Relaxed structures: In0.5625Ga0.4375As/In0.5625Al0.25Ga0.1875As on InAs(001)

Each layer is strained to the substrate's lattice, and an alloy is one quasirandom cell.

Bulk In0.5625Al0.25Ga0.1875As, strained in its (001) plane (4 Al, 16 As, 3 Ga and 9 In atoms), relaxed in r2SCAN+rVV10:
32
Lattice="8.6069 0 0 0 8.6069 0 0 0 11.3788" pbc="T T T"
Al 4.333 4.334 0.671
In 8.571 4.34 0.661
Al 4.335 8.576 0.661
In 8.572 8.574 0.656
As 2.251 0.001 1.988
As 2.258 4.302 2.019
As 6.341 4.412 2.13
As 6.352 8.502 2.099
In 2.208 2.134 3.531
In 6.401 2.136 3.536
In 2.203 6.472 3.523
Ga 6.4 6.476 3.525
As 8.497 6.458 4.859
As 0.002 2.153 4.976
As 4.412 6.554 5.007
As 4.303 2.048 5.128
In 8.563 4.344 6.444
In 8.567 8.569 6.447
In 4.34 4.34 6.456
Al 4.34 8.567 6.463
As 2.255 8.495 7.818
As 6.347 0.001 7.936
As 2.157 4.41 7.902
As 6.443 4.3 8.021
In 2.212 2.131 9.271
Al 6.41 2.136 9.287
Ga 2.205 6.471 9.255
Ga 6.409 6.471 9.275
As 0.006 6.467 10.481
As 8.506 2.144 10.579
As 4.305 6.454 10.677
As 4.422 2.153 10.779

A superlattice of the two layers (6 Al, 48 As, 15 Ga and 27 In atoms), relaxed in r2SCAN:
96
Lattice="8.6069 0 0 0 8.6069 0 0 0 34.1467" pbc="T T T"
In 8.571 4.338 0.694
Ga 4.345 4.345 0.771
In 4.339 8.573 0.82
In 8.563 8.564 0.759
As 2.232 4.41 2.087
As 6.381 4.307 2.201
As 2.134 8.498 2.259
As 6.466 0.006 2.371
In 2.158 2.209 3.581
Ga 6.44 2.215 3.605
Ga 2.164 6.393 3.561
Ga 6.444 6.403 3.584
As 0.002 6.349 4.878
As 4.302 6.362 4.895
As 4.405 2.25 5.005
As 8.498 2.259 4.987
Ga 4.338 4.344 6.339
Ga 8.569 4.343 6.333
In 4.337 8.572 6.363
In 8.567 8.571 6.362
As 2.148 4.308 7.601
As 6.457 4.411 7.717
As 2.157 0.009 7.812
As 6.443 8.502 7.924
In 2.168 2.225 9.228
In 6.445 2.215 9.237
In 2.164 6.395 9.218
Ga 6.444 6.394 9.225
As 8.499 6.427 10.605
As 0.006 2.167 10.723
As 4.412 6.336 10.658
As 4.305 2.273 10.776
Ga 4.348 4.343 12.147
In 4.341 8.572 12.108
In 8.574 4.337 12.195
In 8.565 8.563 12.158
As 2.277 4.411 13.526
As 6.338 4.305 13.638
As 2.174 8.498 13.596
As 6.427 0.003 13.708
In 2.217 2.172 14.97
Ga 6.389 2.174 14.994
Ga 2.222 6.434 14.953
Ga 6.396 6.437 14.976
As 0.007 6.418 16.167
As 8.502 2.183 16.276
As 4.305 6.452 16.39
As 4.412 2.155 16.498
Al 4.335 8.574 17.745
In 8.57 8.567 17.681
Al 4.334 4.336 17.762
In 8.568 4.341 17.778
As 2.238 0.002 19.05
As 2.264 4.3 19.113
As 6.334 4.411 19.226
As 6.365 8.5 19.162
In 2.208 2.126 20.61
In 6.404 2.129 20.614
In 2.202 6.479 20.6
Ga 6.4 6.481 20.604
As 8.498 6.459 21.938
As 0.004 2.152 22.055
As 4.412 6.559 22.085
As 4.305 2.044 22.204
In 4.341 4.339 23.534
In 8.562 4.345 23.522
Al 4.341 8.568 23.541
In 8.566 8.57 23.523
As 2.256 8.494 24.889
As 6.347 0.001 25.009
As 2.155 4.409 24.984
As 6.445 4.299 25.104
In 2.21 2.124 26.347
Ga 2.206 6.477 26.332
Al 6.411 2.128 26.366
Ga 6.413 6.477 26.353
As 0.007 6.487 27.563
As 8.505 2.119 27.66
As 4.306 6.459 27.752
As 4.422 2.145 27.852
Al 4.333 4.332 29.11
In 8.571 4.336 29.078
Al 4.331 8.575 29.125
In 8.569 8.57 29.161
As 2.247 4.301 30.433
As 2.271 0.001 30.483
As 6.354 4.407 30.545
As 6.324 8.498 30.595
In 2.219 2.169 31.985
In 6.393 2.166 31.992
In 2.21 6.437 31.976
Ga 6.39 6.434 31.98
As 8.496 6.467 33.295
As 0.004 2.132 33.411
As 4.411 6.368 33.477
As 4.304 2.247 33.596
